Relaxed structures from a DFT study of a free-standing (010) film of 2 cation layers cut from polar orthorhombic (Pca21) Hf0.5Zr0.5O2; polar axis c, Hf and Zr in alternate planes, with 2 H2O taken up on each face per 27 Å² cell

They can include metastable forms, forms that only their symmetry keeps from distorting, and reference structures, such as a clean host or a free molecule. Many lattices were held, and may come from another functional. Learned potentials proposed many of the starting structures, and made any amorphous part.

A film (8 H, 2 Hf, 12 O and 2 Zr atoms), relaxed in r2SCAN+rVV10:
24
Lattice="5.0614 0 0 -0.0189 5.2481 0 0 0 20.4" pbc="T T F"
H 2.648 3.621 6.978
H 0.146 4.186 6.98
H 3.319 0.422 7.242
H 0.803 2.085 7.222
O 3.523 3.25 7.208
O 1.008 4.557 7.24
O 3.19 0.603 8.177
O 0.669 1.939 8.162
Zr 3.774 2.478 9.032
Hf 1.258 0.107 9.053
O 2.495 3.935 9.993
O 5.042 3.897 9.99
O 2.505 1.311 10.406
O 5.051 1.273 10.41
Hf 1.249 2.731 11.346
Zr 3.765 5.102 11.367
O 3.181 3.227 12.222
O 0.661 4.563 12.236
O 3.534 0.626 13.191
O 1.018 1.933 13.159
H 3.311 3.046 13.157
H 0.795 4.712 13.177
H 2.66 0.997 13.422
H 0.157 1.562 13.42

A film (8 H, 2 Hf, 12 O and 2 Zr atoms), relaxed in r2SCAN+rVV10:
24
Lattice="5.0614 0 0 -0.0189 5.2481 0 0 0 20.5" pbc="T T F"
H 2.607 3.65 6.983
H 0.107 4.217 6.986
H 0.765 2.119 7.232
O 3.482 3.28 7.213
O 0.968 4.588 7.248
H 3.28 0.448 7.253
O 3.149 0.633 8.188
O 0.628 1.971 8.173
Zr 3.731 2.511 9.038
Hf 1.216 0.138 9.062
O 4.995 3.935 10.001
O 2.449 3.959 10.003
O 2.461 1.341 10.413
O 5.007 1.305 10.414
Hf 1.214 2.761 11.351
Zr 3.732 5.137 11.38
O 3.169 3.253 12.219
O 0.656 4.601 12.233
H 3.33 3.06 13.147
O 3.449 0.641 13.21
O 0.884 1.989 13.169
H 0.802 4.724 13.175
H 4.251 1.109 13.517
H 1.662 1.517 13.512

A film (8 H, 2 Hf, 12 O and 2 Zr atoms), relaxed in r2SCAN+rVV10:
24
Lattice="5.0614 0 0 -0.0189 5.2481 0 0 0 20.6" pbc="T T F"
H 4.24 3.717 6.991
H 1.654 4.13 6.995
H 0.816 2.095 7.337
O 3.44 3.249 7.3
O 0.875 4.6 7.339
H 3.343 0.421 7.364
O 3.18 0.614 8.291
O 0.667 1.965 8.277
Zr 3.742 2.498 9.131
Hf 1.224 0.123 9.156
O 2.449 3.944 10.096
O 4.994 3.923 10.096
O 2.458 1.32 10.504
O 5.004 1.299 10.504
Hf 1.215 2.747 11.444
Zr 3.732 5.123 11.469
O 3.17 3.238 12.309
O 0.657 4.59 12.323
H 3.334 3.045 13.237
O 3.449 0.626 13.3
O 0.885 1.976 13.262
H 0.808 4.72 13.263
H 4.25 1.093 13.609
H 1.664 1.507 13.606
